Relaxed structures: P4/mmm BaNb4O6(100) on P21/m TiS3(001)

3 cells of BaNb4O6(100) on 6 of TiS3(001), with [001] along [1-20]; the film is strained by +3.4% and −4.1% in the plane and +0.4% along its normal. The learned potential PET-MAD placed the film on the substrate, for up to three pairs of terminations. DFT then relaxed up to 6 Å on each side of the interface, with the rest of the substrate held and the rest of the film rigid, and the same atoms of each slab alone.

The interface (9 Ba, 36 Nb, 54 O, 108 S and 36 Ti atoms), relaxed in r2SCAN+rVV10:
243
Lattice="6.8057 4.9879 0 -6.8057 9.9758 0 0 0 50.4" pbc="T T F"
S 0.845 1.92 7.196
S -2.547 4.876 7.191
S 0.856 4.876 7.191
S 4.258 4.876 7.191
S -2.558 6.908 7.196
S 0.845 6.908 7.196
S 4.248 6.908 7.196
S -5.95 9.864 7.191
S -2.547 9.864 7.191
S 0.856 9.864 7.191
S -2.558 11.896 7.196
S 0.845 11.896 7.196
Ti -0.85 5.892 8.691
Ti 2.552 5.892 8.691
Ti 5.955 5.892 8.691
Ti -4.253 10.88 8.691
Ti -0.851 10.88 8.691
Ti 2.552 10.88 8.691
S -0.85 3.399 9.592
S 2.553 3.399 9.592
S -4.253 8.387 9.592
S -0.85 8.387 9.592
S 2.553 8.387 9.592
S -0.85 13.374 9.592
S 0.852 0.9 10.455
S -2.551 5.888 10.455
S 0.852 5.888 10.455
S 4.254 5.888 10.455
S -2.551 10.876 10.455
S 0.852 10.876 10.455
Ti 0.851 3.394 11.351
Ti 4.253 3.394 11.351
Ti -2.552 8.382 11.351
Ti 0.851 8.382 11.351
Ti 4.254 8.382 11.351
Ti 0.851 13.37 11.351
S -0.851 2.369 12.84
S 2.552 2.369 12.84
S -4.253 7.357 12.84
S -0.851 7.357 12.84
S 2.552 7.357 12.84
S -0.851 12.345 12.84
S -0.851 4.398 12.867
S 2.552 4.398 12.867
S 5.955 4.398 12.867
S -4.253 9.386 12.867
S -0.851 9.386 12.867
S 2.552 9.386 12.867
S 0.851 1.03 15.901
S 0.851 3.06 15.929
S -2.552 6.018 15.901
S 0.851 6.018 15.901
S 4.253 6.018 15.901
S -2.552 8.047 15.929
S 0.851 8.047 15.929
S 4.253 8.047 15.929
S -2.552 11.006 15.901
S 0.851 11.006 15.901
S -2.552 13.035 15.929
S 0.851 13.035 15.929
Ti -0.851 2.034 17.418
Ti 2.552 2.034 17.418
Ti -4.253 7.022 17.418
Ti -0.851 7.022 17.418
Ti 2.552 7.022 17.418
Ti -0.851 12.01 17.418
S -0.851 4.532 18.315
S 2.552 4.532 18.315
S 5.955 4.532 18.315
S -4.253 9.519 18.315
S -0.851 9.519 18.315
S 2.552 9.519 18.315
S 0.851 2.034 19.191
S -2.552 7.022 19.191
S 0.851 7.022 19.191
S 4.253 7.022 19.191
S -2.552 12.009 19.191
S 0.851 12.009 19.191
Ti -2.552 4.531 20.088
Ti 0.851 4.531 20.088
Ti 4.253 4.531 20.088
Ti -5.955 9.519 20.088
Ti -2.552 9.519 20.088
Ti 0.851 9.519 20.088
S -0.851 3.506 21.577
S 2.552 3.506 21.577
S -0.851 5.535 21.604
S 2.552 5.535 21.604
S 5.955 5.535 21.604
S -4.253 8.494 21.577
S -0.851 8.494 21.577
S 2.552 8.494 21.577
S -4.253 10.523 21.604
S -0.851 10.523 21.604
S 2.552 10.523 21.604
S -0.851 13.482 21.577
S 0.851 2.167 24.638
S -2.552 7.155 24.638
S 0.851 7.155 24.638
S 4.253 7.155 24.638
S -2.552 12.143 24.638
S 0.851 12.143 24.638
S -2.552 4.196 24.666
S 0.851 4.196 24.666
S 4.253 4.196 24.666
S -5.955 9.184 24.666
S -2.552 9.184 24.666
S 0.851 9.184 24.666
Ti -0.851 3.171 26.154
Ti 2.552 3.171 26.154
Ti -4.253 8.159 26.154
Ti -0.851 8.159 26.154
Ti 2.552 8.159 26.154
Ti -0.851 13.147 26.154
S 2.567 5.67 27.043
S 5.92 5.699 27.041
S -4.112 10.64 26.992
S -0.932 5.696 27.051
S -0.807 10.65 27.132
S 2.514 10.655 27.209
S 0.845 3.148 27.896
S 4.274 3.165 27.942
S -2.552 8.161 27.923
S 0.82 8.152 27.912
S 0.86 13.155 27.913
S 4.245 8.212 27.971
Ti -5.823 10.626 28.609
Ti 0.778 5.648 28.706
Ti -2.518 5.674 28.94
Ti 4.215 5.88 28.869
Ti -2.475 10.647 28.887
Ti 0.755 10.676 29.014
S -0.648 4.467 30.211
S 2.66 4.617 30.216
S 6.125 5.118 30.158
S 2.213 6.775 30.173
S -4.279 9.454 30.2
S -4.346 11.721 30.264
S -0.987 7.032 30.406
S -0.947 9.319 30.39
S -0.764 12.098 30.414
S -4.138 7.071 30.458
S 2.228 9.202 30.518
S 4.655 7.244 31.271
Nb 1.102 12.067 32.43
Nb 2.853 5.951 32.516
Nb -2.577 6.955 32.485
Nb -4.706 10.291 32.499
O 0.744 1.835 32.642
Nb -0.38 3.561 32.577
Nb 5.855 5.558 32.564
Nb 3.583 9.012 32.564
Nb 0.57 9.239 32.563
O 4.147 4.308 32.661
Nb -1.574 12.604 32.713
O -3.939 8.462 32.834
O 1.257 4.756 32.891
O -1.567 5.211 32.877
O 1.805 7.658 32.871
O -0.493 10.897 33.019
O -3.211 11.366 33.007
O -1.044 8.099 33.081
Nb 4.664 7.226 34.581
Nb 2.394 10.583 34.627
O 1.258 12.22 34.612
Nb 0.207 13.902 34.605
Ba 2.395 3.119 34.748
O -0.409 3.441 34.686
O 5.846 5.591 34.663
O 2.989 5.995 34.671
Ba 0.142 6.41 34.74
O -2.739 6.817 34.694
O 3.554 8.911 34.652
O 0.734 9.32 34.705
O -4.94 10.152 34.685
O -1.574 12.727 34.748
Ba -2.141 9.69 34.82
O 0.744 1.842 36.746
O -1.532 5.158 36.734
O 1.819 7.659 36.747
O -0.45 10.99 36.744
Nb -0.455 3.459 36.788
O 4.098 4.346 36.751
O 1.285 4.74 36.833
Nb 5.827 5.587 36.758
Nb 3.017 6.041 36.785
Nb -2.721 6.783 36.78
O -0.99 8.069 36.832
O -3.802 8.485 36.766
Nb 3.54 8.906 36.752
Nb 0.748 9.361 36.778
Nb -4.987 10.118 36.791
O -3.259 11.418 36.846
Nb 1.28 12.224 36.752
Nb -1.521 12.699 36.803
Ba 2.419 3.09 38.848
Ba 0.15 6.415 38.848
Nb 4.684 7.246 38.817
Ba -2.118 9.74 38.848
Nb 2.415 10.571 38.817
Nb 0.147 13.897 38.817
O -0.385 3.491 38.854
O 5.82 5.585 38.868
O 2.948 6.009 38.853
O -2.653 6.817 38.854
O 3.552 8.91 38.868
O 0.68 9.334 38.853
O -4.922 10.142 38.854
O 1.283 12.236 38.868
O -1.589 12.659 38.853
O 0.745 1.84 40.91
O 4.08 4.336 40.904
O -1.523 5.165 40.91
O 1.812 7.661 40.904
O -3.792 8.491 40.91
O -0.457 10.986 40.904
Nb -0.462 3.456 41.017
Nb 5.819 5.576 41.024
Nb 3.019 6.05 41.019
Nb -2.73 6.781 41.017
Nb 3.55 8.902 41.024
Nb 0.75 9.375 41.019
Nb -4.999 10.106 41.017
Nb 1.281 12.227 41.024
Nb -1.518 12.7 41.019
O 1.278 4.755 41.063
O -0.99 8.08 41.063
O -3.259 11.406 41.063
Ba 2.417 3.093 42.926
Ba 0.148 6.418 42.926
Ba -2.12 9.744 42.926
O -0.382 3.469 43.021
O 2.939 6.027 43.019
O -2.65 6.794 43.021
Nb 4.684 7.25 42.954
O 0.671 9.352 43.019
O -4.919 10.119 43.021
Nb 2.415 10.576 42.954
O -1.598 12.677 43.019
Nb 0.147 13.901 42.954
O 5.815 5.584 43.11
O 3.546 8.909 43.11
O 1.278 12.234 43.11

The strained slab of P4/mmm BaNb4O6(100) alone (9 Ba, 36 Nb and 54 O atoms), relaxed in r2SCAN+rVV10:
99
Lattice="6.8057 4.9879 0 -6.8057 9.9758 0 0 0 25.6" pbc="T T F"
O 0.972 1.92 7.494
O 4.382 4.443 7.491
O -1.297 5.246 7.494
O 2.113 7.768 7.491
O -3.566 8.571 7.494
O -0.155 11.094 7.491
Nb 6.079 5.677 7.789
Nb 3.81 9.002 7.789
Nb 1.541 12.327 7.789
Nb -0.132 3.585 7.909
Nb 3.211 6.101 7.908
Nb -2.4 6.911 7.909
Nb 0.943 9.426 7.908
Nb -4.669 10.236 7.909
Nb -1.326 12.752 7.908
O 1.543 4.843 8.081
O -0.725 8.169 8.081
O -2.994 11.494 8.081
O 6.077 5.675 9.84
Nb 4.943 7.338 9.762
O 3.808 9 9.84
Nb 2.674 10.663 9.762
O 1.539 12.325 9.84
Nb 0.406 13.988 9.762
O -0.131 3.576 9.879
O 3.211 6.112 9.878
O -2.4 6.902 9.879
O 0.943 9.438 9.878
O -4.668 10.227 9.879
O -1.326 12.763 9.878
Ba 2.672 3.179 9.976
Ba 0.404 6.504 9.976
Ba -1.865 9.83 9.976
O 1 1.927 11.902
O 4.346 4.434 11.9
O -1.269 5.253 11.902
O 2.078 7.759 11.9
O -3.537 8.578 11.902
O -0.191 11.084 11.9
Nb 6.076 5.675 12.011
Nb 3.807 9 12.011
Nb 1.539 12.325 12.011
Nb -0.205 3.543 12.053
O 1.539 4.843 12.073
Nb 3.282 6.143 12.053
Nb -2.473 6.868 12.053
O -0.73 8.168 12.073
Nb 1.014 9.468 12.053
Nb -4.742 10.193 12.053
O -2.998 11.493 12.073
Nb -1.255 12.794 12.053
Nb 4.94 7.337 14.048
Nb 2.671 10.662 14.048
Nb 0.403 13.988 14.048
Ba 2.675 3.181 14.079
O -0.129 3.583 14.085
O 6.076 5.676 14.099
O 3.204 6.1 14.084
Ba 0.406 6.506 14.079
O -2.397 6.908 14.085
O 3.808 9.001 14.099
O 0.936 9.425 14.084
Ba -1.862 9.832 14.079
O -4.666 10.233 14.085
O 1.539 12.327 14.099
O -1.333 12.75 14.084
O 1.001 1.931 16.141
O 4.336 4.427 16.135
O -1.267 5.256 16.141
O 2.068 7.752 16.135
O -3.536 8.582 16.141
O -0.201 11.077 16.135
Nb -0.206 3.547 16.248
Nb -2.474 6.872 16.248
Nb -4.743 10.197 16.248
O 1.534 4.846 16.295
Nb 6.075 5.667 16.255
Nb 3.275 6.141 16.25
O -0.734 8.172 16.295
Nb 3.806 8.993 16.255
Nb 1.006 9.466 16.25
O -3.003 11.497 16.295
Nb 1.538 12.318 16.255
Nb -1.262 12.791 16.25
Ba 2.673 3.184 18.157
Ba 0.404 6.509 18.157
Nb 4.94 7.342 18.185
Ba -1.864 9.835 18.157
Nb 2.671 10.667 18.185
Nb 0.403 13.992 18.185
O -0.126 3.56 18.252
O 6.071 5.675 18.341
O 3.195 6.118 18.25
O -2.394 6.885 18.252
O 3.802 9 18.341
O 0.927 9.443 18.25
O -4.663 10.21 18.252
O 1.534 12.325 18.341
O -1.342 12.768 18.25

The interface (9 Ba, 36 Nb, 54 O, 108 S and 36 Ti atoms), relaxed in r2SCAN+rVV10:
243
Lattice="6.8057 4.9879 0 -6.8057 9.9758 0 0 0 50.4" pbc="T T F"
S 0.845 1.92 6.66
S -2.547 4.876 6.656
S 0.856 4.876 6.656
S 4.258 4.876 6.656
S -2.558 6.908 6.66
S 0.845 6.908 6.66
S 4.248 6.908 6.66
S -5.95 9.864 6.656
S -2.547 9.864 6.656
S 0.856 9.864 6.656
S -2.558 11.896 6.66
S 0.845 11.896 6.66
Ti -0.85 5.892 8.156
Ti 2.552 5.892 8.156
Ti 5.955 5.892 8.156
Ti -4.253 10.88 8.156
Ti -0.851 10.88 8.156
Ti 2.552 10.88 8.156
S -0.85 3.399 9.056
S 2.553 3.399 9.056
S -4.253 8.387 9.056
S -0.85 8.387 9.056
S 2.553 8.387 9.056
S -0.85 13.374 9.056
S 0.852 0.9 9.919
S -2.551 5.888 9.919
S 0.852 5.888 9.919
S 4.254 5.888 9.919
S -2.551 10.876 9.919
S 0.852 10.876 9.919
Ti 0.851 3.394 10.815
Ti 4.253 3.394 10.815
Ti -2.552 8.382 10.815
Ti 0.851 8.382 10.815
Ti 4.254 8.382 10.815
Ti 0.851 13.37 10.815
S -0.851 2.369 12.304
S 2.552 2.369 12.304
S -0.851 4.398 12.331
S 2.552 4.398 12.331
S 5.955 4.398 12.331
S -4.253 7.357 12.304
S -0.851 7.357 12.304
S 2.552 7.357 12.304
S -4.253 9.386 12.331
S -0.851 9.386 12.331
S 2.552 9.386 12.331
S -0.851 12.345 12.304
S 0.851 1.03 15.366
S 0.851 3.06 15.393
S -2.552 6.018 15.366
S 0.851 6.018 15.366
S 4.253 6.018 15.366
S -2.552 8.047 15.393
S 0.851 8.047 15.393
S 4.253 8.047 15.393
S -2.552 11.006 15.366
S 0.851 11.006 15.366
S -2.552 13.035 15.393
S 0.851 13.035 15.393
Ti -0.851 2.034 16.882
Ti 2.552 2.034 16.882
Ti -4.253 7.022 16.882
Ti -0.851 7.022 16.882
Ti 2.552 7.022 16.882
Ti -0.851 12.01 16.882
S -0.851 4.532 17.779
S 2.552 4.532 17.779
S 5.955 4.532 17.779
S -4.253 9.519 17.779
S -0.851 9.519 17.779
S 2.552 9.519 17.779
S 0.851 2.034 18.655
S -2.552 7.022 18.655
S 0.851 7.022 18.655
S 4.253 7.022 18.655
S -2.552 12.009 18.655
S 0.851 12.009 18.655
Ti -2.552 4.531 19.552
Ti 0.851 4.531 19.552
Ti 4.253 4.531 19.552
Ti -5.955 9.519 19.552
Ti -2.552 9.519 19.552
Ti 0.851 9.519 19.552
S -0.851 3.506 21.041
S 2.552 3.506 21.041
S -4.253 8.494 21.041
S -0.851 8.494 21.041
S 2.552 8.494 21.041
S -0.851 13.482 21.041
S -0.851 5.535 21.068
S 2.552 5.535 21.068
S 5.955 5.535 21.068
S -4.253 10.523 21.068
S -0.851 10.523 21.068
S 2.552 10.523 21.068
S 0.851 2.167 24.103
S -2.552 4.196 24.13
S 0.851 4.196 24.13
S 4.253 4.196 24.13
S -2.552 7.155 24.103
S 0.851 7.155 24.103
S 4.253 7.155 24.103
S -5.955 9.184 24.13
S -2.552 9.184 24.13
S 0.851 9.184 24.13
S -2.552 12.143 24.103
S 0.851 12.143 24.103
Ti -0.851 3.171 25.619
Ti 2.552 3.171 25.619
Ti -4.253 8.159 25.619
Ti -0.851 8.159 25.619
Ti 2.552 8.159 25.619
Ti -0.851 13.147 25.619
S -0.851 5.679 26.523
S 2.532 5.66 26.522
S 5.942 5.682 26.511
S -4.24 10.632 26.515
S -0.844 10.663 26.509
S 2.565 10.65 26.518
S 0.841 3.169 27.393
S 4.252 3.17 27.386
S -2.543 8.169 27.41
S 0.849 8.158 27.403
S 4.25 8.154 27.402
S 0.866 13.155 27.396
Ti 0.846 0.669 28.229
Ti 4.213 5.638 28.267
Ti -2.529 5.69 28.277
Ti 0.83 5.665 28.3
Ti -2.525 10.668 28.284
Ti 0.856 10.666 28.256
S -4.3 11.761 29.613
S -0.882 4.594 29.747
S 5.977 4.566 29.66
S -4.251 6.755 29.749
S 2.528 6.692 29.78
S -0.774 9.614 29.757
S 2.565 9.684 29.844
S -0.837 11.658 29.837
S -0.897 1.621 29.863
S 2.479 4.645 29.904
S -0.862 6.629 29.991
S -4.074 9.778 30.057
Ba 3.779 7.853 32.567
Ba 1.36 11.035 32.639
O 2.568 1.938 32.726
O 0.338 5.278 32.712
O -2.009 8.572 32.708
O -0.257 2.437 32.847
Nb 1.594 3.714 32.786
Ba 5.965 4.432 32.764
O 3.286 4.895 32.808
O -2.583 5.66 32.778
Nb -0.847 6.917 32.773
O 0.91 8.178 32.779
O -4.961 8.939 32.814
Nb -3.278 10.131 32.783
O -1.43 11.416 32.865
Nb -0.242 2.399 34.73
Nb -2.515 5.722 34.717
Nb 0.854 8.135 34.707
O 2.567 9.421 34.725
Nb -1.427 11.462 34.745
Nb 2.564 1.94 34.77
Nb 3.123 4.829 34.771
Nb 0.311 5.285 34.76
O 4.867 6.128 34.784
Nb -1.979 8.562 34.762
Nb -4.789 9.033 34.778
O 0.263 12.714 34.797
O 0.835 0.695 34.937
O 4.297 3.187 34.94
O -1.413 4.044 34.923
O 2.042 6.522 34.945
O -3.715 7.33 34.942
O -0.256 9.812 34.916
O 2.57 1.941 36.929
Ba 5.971 4.441 36.891
O 0.307 5.271 36.923
Ba 3.709 7.778 36.863
O -1.973 8.587 36.923
Ba 1.431 11.066 36.87
O -0.304 2.378 36.963
Nb 1.438 3.605 36.979
O 3.179 4.84 36.967
O -2.568 5.689 36.96
Nb -0.832 6.929 36.973
O 0.903 8.17 36.96
O -4.843 9.02 36.968
Nb -3.103 10.252 36.977
O -1.361 11.48 36.963
O 0.838 0.686 39.032
Nb 2.572 1.939 39.008
Nb -0.235 2.393 38.987
O 4.3 3.2 39.032
O -1.431 4.011 39.032
Nb 3.104 4.819 38.986
Nb 0.304 5.264 39.008
Nb -2.503 5.718 38.987
O 4.838 6.104 38.982
O 2.032 6.525 39.032
O -3.699 7.337 39.032
Nb 0.836 8.145 38.986
Nb -1.965 8.589 39.008
Nb -4.772 9.043 38.987
O 2.57 9.429 38.982
O -0.237 9.85 39.032
Nb -1.433 11.47 38.986
O 0.301 12.754 38.982
Ba 5.974 4.442 41.017
Ba 3.706 7.767 41.017
Ba 1.437 11.093 41.017
O 2.57 1.939 41.144
O -0.295 2.356 41.143
O 3.168 4.855 41.145
O 0.301 5.264 41.144
O -2.563 5.681 41.143
O 0.9 8.18 41.145
O -1.967 8.589 41.144
O -4.832 9.006 41.143
O -1.369 11.505 41.145
Nb 1.441 3.605 41.252
Nb -0.828 6.93 41.252
Nb -3.096 10.256 41.252
O 4.823 6.109 42.967
O 2.555 9.434 42.967
O 0.286 12.76 42.967
Nb -0.27 2.362 43.129
Nb 3.134 4.864 43.133
Nb -2.539 5.687 43.129
Nb 0.866 8.189 43.133
Nb -4.808 9.012 43.129
Nb -1.403 11.515 43.133
Nb 2.574 1.93 43.222
Nb 0.306 5.255 43.222
Nb -1.963 8.581 43.222
O 0.966 0.752 43.716
O 4.146 3.144 43.748
O -1.302 4.077 43.716
O 1.877 6.469 43.748
O -3.571 7.402 43.716
O -0.391 9.794 43.748

The strained slab of P4/mmm BaNb4O6(100) alone (9 Ba, 36 Nb and 54 O atoms), relaxed in r2SCAN+rVV10:
99
Lattice="6.8057 4.9879 0 -6.8057 9.9758 0 0 0 25.6" pbc="T T F"
O 2.574 1.946 7.285
O 0.306 5.271 7.285
O -1.963 8.597 7.285
O -0.311 2.379 7.362
Nb 1.44 3.609 7.424
O 3.191 4.838 7.362
O -2.579 5.705 7.362
Nb -0.828 6.934 7.424
O 0.922 8.163 7.362
O -4.848 9.03 7.362
Nb -3.097 10.259 7.424
O -1.346 11.488 7.362
Ba 5.977 4.441 7.467
Ba 3.708 7.766 7.467
Ba 1.44 11.091 7.467
Nb -0.212 2.42 9.337
Nb 3.092 4.798 9.337
Nb -2.481 5.746 9.337
O 4.842 6.103 9.317
Nb 0.823 8.123 9.337
Nb -4.749 9.071 9.337
O 2.574 9.429 9.317
Nb -1.445 11.448 9.337
O 0.305 12.754 9.317
Nb 2.575 1.944 9.37
Nb 0.307 5.27 9.37
Nb -1.962 8.595 9.37
O 0.838 0.701 9.508
O 4.31 3.191 9.508
O -1.43 4.026 9.508
O 2.041 6.517 9.508
O -3.699 7.352 9.508
O -0.227 9.842 9.508
O 2.575 1.946 11.52
O -0.298 2.375 11.545
Ba 5.977 4.442 11.488
O 3.178 4.843 11.545
O 0.306 5.271 11.52
O -2.567 5.7 11.545
Ba 3.708 7.767 11.488
O 0.91 8.168 11.545
O -1.962 8.597 11.52
O -4.835 9.026 11.545
Ba 1.44 11.092 11.488
O -1.359 11.493 11.545
Nb 1.44 3.608 11.584
Nb -0.828 6.933 11.584
Nb -3.097 10.259 11.584
O 0.842 0.691 13.627
Nb 2.577 1.943 13.603
Nb -0.23 2.397 13.581
O 4.305 3.204 13.627
O -1.426 4.016 13.627
Nb 3.109 4.824 13.581
Nb 0.308 5.268 13.603
Nb -2.499 5.722 13.581
O 4.843 6.108 13.577
O 2.036 6.53 13.627
O -3.695 7.341 13.627
Nb 0.84 8.149 13.581
Nb -1.96 8.594 13.603
Nb -4.768 9.048 13.581
O 2.574 9.434 13.577
O -0.232 9.855 13.627
Nb -1.428 11.474 13.581
O 0.305 12.759 13.577
Ba 5.979 4.447 15.612
Ba 3.71 7.772 15.612
Ba 1.442 11.097 15.612
O 2.574 1.943 15.739
O -0.29 2.36 15.738
O 3.173 4.859 15.739
O 0.306 5.269 15.739
O -2.559 5.686 15.738
O 0.904 8.184 15.739
O -1.963 8.594 15.739
O -4.828 9.011 15.738
O -1.364 11.509 15.739
Nb 1.445 3.61 15.846
Nb -0.824 6.935 15.846
Nb -3.092 10.26 15.846
O 4.828 6.114 17.562
O 2.559 9.439 17.562
O 0.29 12.764 17.562
Nb -0.266 2.366 17.724
Nb 3.139 4.868 17.727
Nb -2.535 5.691 17.724
Nb 0.87 8.194 17.727
Nb -4.803 9.017 17.724
Nb -1.398 11.519 17.727
Nb 2.579 1.935 17.817
Nb 0.31 5.26 17.817
Nb -1.958 8.585 17.817
O 0.971 0.756 18.31
O 4.15 3.148 18.343
O -1.298 4.081 18.31
O 1.881 6.474 18.343
O -3.566 7.407 18.31
O -0.387 9.799 18.343
